Relaxed structures from a DFT study of C2H4 adsorbed on Ru(0001), with a quarter layer of O in hcp hollows (2×2)

They can include metastable forms and reference structures, such as a clean host or a free molecule. Learned potentials proposed many of the starting structures, and made any amorphous part.

A slab (C2H4O4Ru64), relaxed in r2SCAN+rVV10 with the first 32 atoms held:
74
Lattice="10.788 0 0 -5.394 9.3427 0 0 0 28" pbc="T T F"
Ru 0 1.557 5
Ru 2.697 1.557 5
Ru 5.394 1.557 5
Ru 8.091 1.557 5
Ru -1.349 3.893 5
Ru 1.349 3.893 5
Ru 4.045 3.893 5
Ru 6.743 3.893 5
Ru -2.697 6.229 5
Ru 0 6.229 5
Ru 2.697 6.229 5
Ru 5.394 6.229 5
Ru -4.045 8.564 5
Ru -1.349 8.564 5
Ru 1.349 8.564 5
Ru 4.045 8.564 5
Ru 1.349 0.779 7.126
Ru 4.045 0.779 7.126
Ru 6.743 0.779 7.126
Ru 9.44 0.779 7.126
Ru 0 3.114 7.126
Ru 2.697 3.114 7.126
Ru 5.394 3.114 7.126
Ru 8.091 3.114 7.126
Ru -1.349 5.45 7.126
Ru 1.349 5.45 7.126
Ru 4.045 5.45 7.126
Ru 6.743 5.45 7.126
Ru -2.697 7.786 7.126
Ru 0 7.786 7.126
Ru 2.697 7.786 7.126
Ru 5.394 7.786 7.126
Ru 0.012 1.559 9.214
Ru 5.396 1.559 9.214
Ru -2.69 6.229 9.213
Ru 2.704 6.224 9.213
Ru 2.7 1.532 9.257
Ru 8.095 1.533 9.26
Ru -1.321 3.908 9.271
Ru 1.343 3.901 9.286
Ru 4.055 3.899 9.29
Ru 6.72 3.912 9.267
Ru 0.006 6.202 9.274
Ru 5.397 6.202 9.275
Ru -4.022 8.577 9.273
Ru -1.368 8.582 9.269
Ru 1.375 8.578 9.262
Ru 4.022 8.581 9.259
Ru 6.836 0.732 11.346
Ru 9.354 0.736 11.345
Ru 8.091 3.118 11.261
Ru -0.002 7.793 11.263
Ru 5.395 7.791 11.263
Ru 2.698 7.888 11.344
Ru 1.421 0.722 11.355
Ru 3.98 0.727 11.352
Ru 2.698 3.125 11.434
Ru -0.014 3.207 11.353
Ru 5.413 3.207 11.351
Ru -1.264 5.406 11.362
Ru 1.27 5.42 11.357
Ru 4.134 5.417 11.361
Ru 6.667 5.41 11.361
Ru -2.695 7.874 11.356
O -0.039 1.553 12.481
O 5.443 1.555 12.48
O -2.69 6.229 12.493
O 2.704 6.278 12.48
C 2.702 2.243 13.561
C 2.742 3.639 13.606
H 1.772 1.733 13.784
H 3.603 1.682 13.778
H 3.673 4.14 13.847
H 1.847 4.196 13.86

A slab (C2H4O4Ru64), relaxed in r2SCAN+rVV10 with the first 32 atoms held:
74
Lattice="10.788 0 0 -5.394 9.3427 0 0 0 28" pbc="T T F"
Ru 0 1.557 5
Ru 2.697 1.557 5
Ru 5.394 1.557 5
Ru 8.091 1.557 5
Ru -1.349 3.893 5
Ru 1.349 3.893 5
Ru 4.045 3.893 5
Ru 6.743 3.893 5
Ru -2.697 6.229 5
Ru 0 6.229 5
Ru 2.697 6.229 5
Ru 5.394 6.229 5
Ru -4.045 8.564 5
Ru -1.349 8.564 5
Ru 1.349 8.564 5
Ru 4.045 8.564 5
Ru 1.349 0.779 7.126
Ru 4.045 0.779 7.126
Ru 6.743 0.779 7.126
Ru 9.44 0.779 7.126
Ru 0 3.114 7.126
Ru 2.697 3.114 7.126
Ru 5.394 3.114 7.126
Ru 8.091 3.114 7.126
Ru -1.349 5.45 7.126
Ru 1.349 5.45 7.126
Ru 4.045 5.45 7.126
Ru 6.743 5.45 7.126
Ru -2.697 7.786 7.126
Ru 0 7.786 7.126
Ru 2.697 7.786 7.126
Ru 5.394 7.786 7.126
Ru 0.012 1.559 9.215
Ru 5.397 1.558 9.213
Ru -2.689 6.229 9.213
Ru 2.703 6.224 9.213
Ru 2.701 1.532 9.258
Ru 8.096 1.532 9.26
Ru -1.322 3.908 9.27
Ru 1.342 3.903 9.284
Ru 4.055 3.898 9.291
Ru 6.719 3.912 9.268
Ru 0.007 6.201 9.275
Ru 5.398 6.202 9.275
Ru -4.022 8.577 9.273
Ru -1.368 8.582 9.269
Ru 1.375 8.577 9.262
Ru 4.023 8.581 9.259
Ru 6.837 0.732 11.345
Ru 9.354 0.737 11.346
Ru 8.09 3.117 11.261
Ru -0.017 3.206 11.349
Ru -0.002 7.793 11.263
Ru 5.396 7.791 11.264
Ru 2.699 7.888 11.344
Ru 1.423 0.721 11.355
Ru 3.981 0.728 11.352
Ru 2.696 3.124 11.433
Ru 5.41 3.207 11.355
Ru -1.264 5.406 11.36
Ru 1.272 5.421 11.358
Ru 4.135 5.416 11.359
Ru 6.668 5.411 11.362
Ru -2.695 7.874 11.356
O -0.035 1.556 12.48
O 5.446 1.552 12.48
O -2.689 6.229 12.493
O 2.707 6.278 12.481
C 2.712 2.245 13.56
C 2.573 3.635 13.605
H 1.85 1.623 13.771
H 3.672 1.8 13.79
H 1.608 4.071 13.84
H 3.426 4.252 13.864

A slab (C2H4O4Ru64), relaxed in r2SCAN+rVV10 with the first 32 atoms held:
74
Lattice="10.788 0 0 -5.394 9.3427 0 0 0 28" pbc="T T F"
Ru 0 1.557 5
Ru 2.697 1.557 5
Ru 5.394 1.557 5
Ru 8.091 1.557 5
Ru -1.349 3.893 5
Ru 1.349 3.893 5
Ru 4.045 3.893 5
Ru 6.743 3.893 5
Ru -2.697 6.229 5
Ru 0 6.229 5
Ru 2.697 6.229 5
Ru 5.394 6.229 5
Ru -4.045 8.564 5
Ru -1.349 8.564 5
Ru 1.349 8.564 5
Ru 4.045 8.564 5
Ru 1.349 0.779 7.126
Ru 4.045 0.779 7.126
Ru 6.743 0.779 7.126
Ru 9.44 0.779 7.126
Ru 0 3.114 7.126
Ru 2.697 3.114 7.126
Ru 5.394 3.114 7.126
Ru 8.091 3.114 7.126
Ru -1.349 5.45 7.126
Ru 1.349 5.45 7.126
Ru 4.045 5.45 7.126
Ru 6.743 5.45 7.126
Ru -2.697 7.786 7.126
Ru 0 7.786 7.126
Ru 2.697 7.786 7.126
Ru 5.394 7.786 7.126
Ru 0.002 1.559 9.214
Ru 5.405 1.559 9.214
Ru -2.69 6.224 9.213
Ru 2.704 6.229 9.213
Ru 2.701 1.533 9.26
Ru 8.094 1.532 9.257
Ru -1.339 3.899 9.29
Ru 1.326 3.912 9.267
Ru 4.073 3.909 9.271
Ru 6.736 3.902 9.286
Ru 0.003 6.202 9.275
Ru 5.4 6.202 9.275
Ru -4.019 8.578 9.262
Ru -1.371 8.581 9.259
Ru 1.372 8.577 9.273
Ru 4.026 8.582 9.269
Ru 1.442 0.732 11.346
Ru 3.96 0.737 11.345
Ru 2.697 3.118 11.261
Ru 0.002 7.792 11.263
Ru 5.393 7.793 11.263
Ru -2.696 7.889 11.344
Ru 6.816 0.722 11.354
Ru 9.373 0.728 11.352
Ru 8.092 3.126 11.433
Ru 0.018 3.207 11.352
Ru 5.38 3.206 11.352
Ru -1.26 5.417 11.36
Ru 1.273 5.411 11.362
Ru 4.13 5.407 11.361
Ru 6.665 5.421 11.357
Ru 2.699 7.874 11.357
O 0.049 1.555 12.48
O 5.356 1.554 12.48
O 2.704 6.229 12.493
O -2.689 6.28 12.48
C 8.096 2.252 13.564
C 8.107 3.649 13.605
H 7.176 1.724 13.786
H 9.008 1.709 13.783
H -1.763 4.172 13.85
H 7.197 4.187 13.851

A slab (C2H4O4Ru64), relaxed in r2SCAN+rVV10 with the first 32 atoms held:
74
Lattice="10.788 0 0 -5.394 9.3427 0 0 0 28" pbc="T T F"
Ru 0 1.557 5
Ru 2.697 1.557 5
Ru 5.394 1.557 5
Ru 8.091 1.557 5
Ru -1.349 3.893 5
Ru 1.349 3.893 5
Ru 4.045 3.893 5
Ru 6.743 3.893 5
Ru -2.697 6.229 5
Ru 0 6.229 5
Ru 2.697 6.229 5
Ru 5.394 6.229 5
Ru -4.045 8.564 5
Ru -1.349 8.564 5
Ru 1.349 8.564 5
Ru 4.045 8.564 5
Ru 1.349 0.779 7.126
Ru 4.045 0.779 7.126
Ru 6.743 0.779 7.126
Ru 9.44 0.779 7.126
Ru 0 3.114 7.126
Ru 2.697 3.114 7.126
Ru 5.394 3.114 7.126
Ru 8.091 3.114 7.126
Ru -1.349 5.45 7.126
Ru 1.349 5.45 7.126
Ru 4.045 5.45 7.126
Ru 6.743 5.45 7.126
Ru -2.697 7.786 7.126
Ru 0 7.786 7.126
Ru 2.697 7.786 7.126
Ru 5.394 7.786 7.126
Ru 5.402 1.546 9.214
Ru 0.01 1.551 9.213
Ru -2.683 6.227 9.214
Ru 2.703 6.226 9.212
Ru 2.707 1.53 9.272
Ru 8.101 1.527 9.271
Ru -1.317 3.901 9.271
Ru 1.327 3.906 9.271
Ru 4.074 3.901 9.261
Ru 6.724 3.904 9.258
Ru 0.007 6.216 9.29
Ru 5.401 6.199 9.261
Ru -4.016 8.569 9.272
Ru -1.37 8.576 9.252
Ru 1.364 8.564 9.288
Ru 4.022 8.576 9.273
Ru 2.702 3.11 11.263
Ru 8.095 3.113 11.262
Ru 5.4 3.209 11.345
Ru 4.141 5.394 11.345
Ru 6.663 5.397 11.344
Ru 5.401 7.784 11.263
Ru 1.436 0.728 11.355
Ru 3.97 0.748 11.353
Ru 6.841 0.744 11.353
Ru 9.369 0.733 11.361
Ru 0.005 3.198 11.362
Ru -1.267 5.385 11.358
Ru 1.284 5.394 11.356
Ru 0.011 7.781 11.432
Ru -2.708 7.864 11.352
Ru 2.713 7.868 11.358
O 0.014 1.549 12.493
O 5.426 1.589 12.48
O -2.715 6.182 12.482
O 2.746 6.197 12.48
C 0.512 7.621 13.605
C -0.753 8.214 13.558
H -1.627 7.616 13.787
H 1.38 8.227 13.842
H -0.847 9.273 13.769
H 0.606 6.572 13.864

A slab (C2H4O4Ru64), relaxed in rev-vdW-DF2 with the first 32 atoms held:
74
Lattice="10.8452 0 0 -5.4226 9.3922 0 0 0 28.1484" pbc="T T F"
Ru 0 1.565 5.027
Ru 2.711 1.565 5.027
Ru 5.423 1.565 5.027
Ru 8.134 1.565 5.027
Ru -1.356 3.914 5.027
Ru 1.356 3.914 5.027
Ru 4.066 3.914 5.027
Ru 6.779 3.914 5.027
Ru -2.711 6.262 5.027
Ru 0 6.262 5.027
Ru 2.711 6.262 5.027
Ru 5.423 6.262 5.027
Ru -4.066 8.609 5.027
Ru -1.356 8.609 5.027
Ru 1.356 8.609 5.027
Ru 4.066 8.609 5.027
Ru 1.356 0.783 7.164
Ru 4.066 0.783 7.164
Ru 6.779 0.783 7.164
Ru 9.49 0.783 7.164
Ru 0 3.131 7.164
Ru 2.711 3.131 7.164
Ru 5.423 3.131 7.164
Ru 8.134 3.131 7.164
Ru -1.356 5.479 7.164
Ru 1.356 5.479 7.164
Ru 4.066 5.479 7.164
Ru 6.779 5.479 7.164
Ru -2.711 7.827 7.164
Ru 0 7.827 7.164
Ru 2.711 7.827 7.164
Ru 5.423 7.827 7.164
Ru 2.709 1.55 9.321
Ru 8.134 1.54 9.308
Ru 0.008 1.565 9.264
Ru 5.422 1.566 9.265
Ru -1.329 3.925 9.319
Ru 1.348 3.918 9.335
Ru 4.08 3.924 9.321
Ru 6.759 3.926 9.314
Ru 0.004 6.233 9.319
Ru 5.423 6.236 9.319
Ru -2.708 6.259 9.264
Ru 2.716 6.255 9.264
Ru -4.045 8.621 9.319
Ru -1.376 8.62 9.314
Ru 1.377 8.622 9.307
Ru 4.044 8.623 9.306
Ru 8.134 3.131 11.324
Ru 0 7.827 11.324
Ru 5.422 7.828 11.323
Ru 1.422 0.727 11.416
Ru 4.001 0.723 11.404
Ru 6.863 0.734 11.41
Ru 9.401 0.738 11.404
Ru -0.011 3.218 11.417
Ru 5.442 3.219 11.404
Ru -1.277 5.434 11.421
Ru 1.274 5.445 11.417
Ru 6.703 5.438 11.416
Ru 4.149 5.45 11.416
Ru -2.713 7.913 11.416
Ru 2.706 7.927 11.404
Ru 2.714 3.13 11.496
O -0.043 1.547 12.548
O 5.442 1.554 12.544
O 2.706 6.308 12.548
O -2.709 6.26 12.56
C 2.586 2.394 13.659
C 3.284 3.608 13.659
H 3.128 1.465 13.852
H 1.529 2.375 13.927
H 4.361 3.604 13.852
H 2.773 4.533 13.927

A slab (C2H4O4Ru64), relaxed in vdW-DF2 with the first 32 atoms held:
74
Lattice="11.1785 0 0 -5.5893 9.6809 0 0 0 29.0136" pbc="T T F"
Ru 0 1.613 5.181
Ru 2.795 1.613 5.181
Ru 5.589 1.613 5.181
Ru 8.384 1.613 5.181
Ru -1.398 4.034 5.181
Ru 1.398 4.034 5.181
Ru 4.191 4.034 5.181
Ru 6.987 4.034 5.181
Ru -2.795 6.455 5.181
Ru 0 6.455 5.181
Ru 2.795 6.455 5.181
Ru 5.589 6.455 5.181
Ru -4.191 8.874 5.181
Ru -1.398 8.874 5.181
Ru 1.398 8.874 5.181
Ru 4.191 8.874 5.181
Ru 1.398 0.807 7.384
Ru 4.191 0.807 7.384
Ru 6.987 0.807 7.384
Ru 9.782 0.807 7.384
Ru 0 3.227 7.384
Ru 2.795 3.227 7.384
Ru 5.589 3.227 7.384
Ru 8.384 3.227 7.384
Ru -1.398 5.647 7.384
Ru 1.398 5.647 7.384
Ru 4.191 5.647 7.384
Ru 6.987 5.647 7.384
Ru -2.795 8.068 7.384
Ru 0 8.068 7.384
Ru 2.795 8.068 7.384
Ru 5.589 8.068 7.384
Ru 0.006 1.612 9.54
Ru 5.59 1.613 9.54
Ru 2.799 6.449 9.54
Ru -2.789 6.451 9.539
Ru 2.795 1.595 9.621
Ru 8.386 1.582 9.601
Ru -1.365 4.047 9.608
Ru 1.387 4.04 9.63
Ru 4.208 4.043 9.621
Ru 6.96 4.05 9.601
Ru 0.005 6.419 9.608
Ru 5.592 6.423 9.606
Ru -4.163 8.887 9.606
Ru -1.424 8.889 9.601
Ru 1.426 8.889 9.6
Ru 4.163 8.891 9.597
Ru 8.383 3.228 11.664
Ru 0 8.068 11.664
Ru 5.588 8.069 11.663
Ru 1.479 0.736 11.765
Ru 4.113 0.738 11.758
Ru 7.082 0.752 11.771
Ru 9.681 0.755 11.765
Ru 2.797 3.226 11.821
Ru -0.015 3.33 11.77
Ru 5.61 3.33 11.758
Ru -1.304 5.594 11.776
Ru 1.301 5.609 11.77
Ru 4.295 5.614 11.765
Ru 6.9 5.6 11.772
Ru -2.796 8.167 11.772
Ru 2.79 8.181 11.765
O -0.025 1.596 12.892
O 5.596 1.61 12.894
O -2.789 6.451 12.904
O 2.797 6.484 12.892
C 2.613 2.542 14.302
C 3.295 3.727 14.302
H 3.139 1.603 14.411
H 1.54 2.509 14.423
H 4.371 3.741 14.411
H 2.788 4.672 14.423

A slab (C2H4O4Ru64), relaxed in RPBE with the first 32 atoms held:
74
Lattice="10.939 0 0 -5.4695 9.4735 0 0 0 28.392" pbc="T T F"
Ru 0 1.579 5.07
Ru 2.735 1.579 5.07
Ru 5.47 1.579 5.07
Ru 8.204 1.579 5.07
Ru -1.368 3.947 5.07
Ru 1.368 3.947 5.07
Ru 4.102 3.947 5.07
Ru 6.837 3.947 5.07
Ru -2.735 6.316 5.07
Ru 0 6.316 5.07
Ru 2.735 6.316 5.07
Ru 5.469 6.316 5.07
Ru -4.102 8.684 5.07
Ru -1.368 8.684 5.07
Ru 1.368 8.684 5.07
Ru 4.102 8.684 5.07
Ru 1.368 0.79 7.226
Ru 4.102 0.79 7.226
Ru 6.837 0.79 7.226
Ru 9.572 0.79 7.226
Ru 0 3.158 7.226
Ru 2.735 3.158 7.226
Ru 5.469 3.158 7.226
Ru 8.204 3.158 7.226
Ru -1.368 5.526 7.226
Ru 1.368 5.526 7.226
Ru 4.102 5.526 7.226
Ru 6.837 5.526 7.226
Ru -2.735 7.895 7.226
Ru 0 7.895 7.226
Ru 2.735 7.895 7.226
Ru 5.47 7.895 7.226
Ru 0.008 1.579 9.339
Ru 5.468 1.58 9.339
Ru -2.731 6.313 9.338
Ru 2.74 6.309 9.339
Ru 2.732 1.564 9.409
Ru 8.204 1.552 9.389
Ru -1.339 3.96 9.401
Ru 1.362 3.95 9.425
Ru 4.114 3.957 9.409
Ru 6.814 3.962 9.396
Ru 0.004 6.284 9.401
Ru 5.47 6.288 9.402
Ru -4.078 8.697 9.402
Ru -1.391 8.697 9.396
Ru 1.391 8.698 9.388
Ru 4.077 8.699 9.387
Ru 8.204 3.159 11.414
Ru -0.001 7.895 11.414
Ru 5.469 7.895 11.414
Ru 1.435 0.732 11.515
Ru 4.035 0.729 11.501
Ru 6.922 0.741 11.504
Ru 9.479 0.743 11.498
Ru -0.013 3.247 11.515
Ru 5.489 3.247 11.501
Ru -1.289 5.482 11.517
Ru 1.283 5.493 11.515
Ru 4.186 5.498 11.515
Ru 6.761 5.485 11.513
Ru -2.737 7.982 11.513
Ru 2.729 7.998 11.498
Ru 2.737 3.157 11.626
O -0.052 1.556 12.651
O 5.494 1.565 12.651
O -2.733 6.315 12.668
O 2.729 6.372 12.651
C 2.573 2.442 13.84
C 3.271 3.656 13.84
H 3.107 1.511 14.029
H 4.346 3.659 14.029
H 1.513 2.426 14.086
H 2.756 4.582 14.086
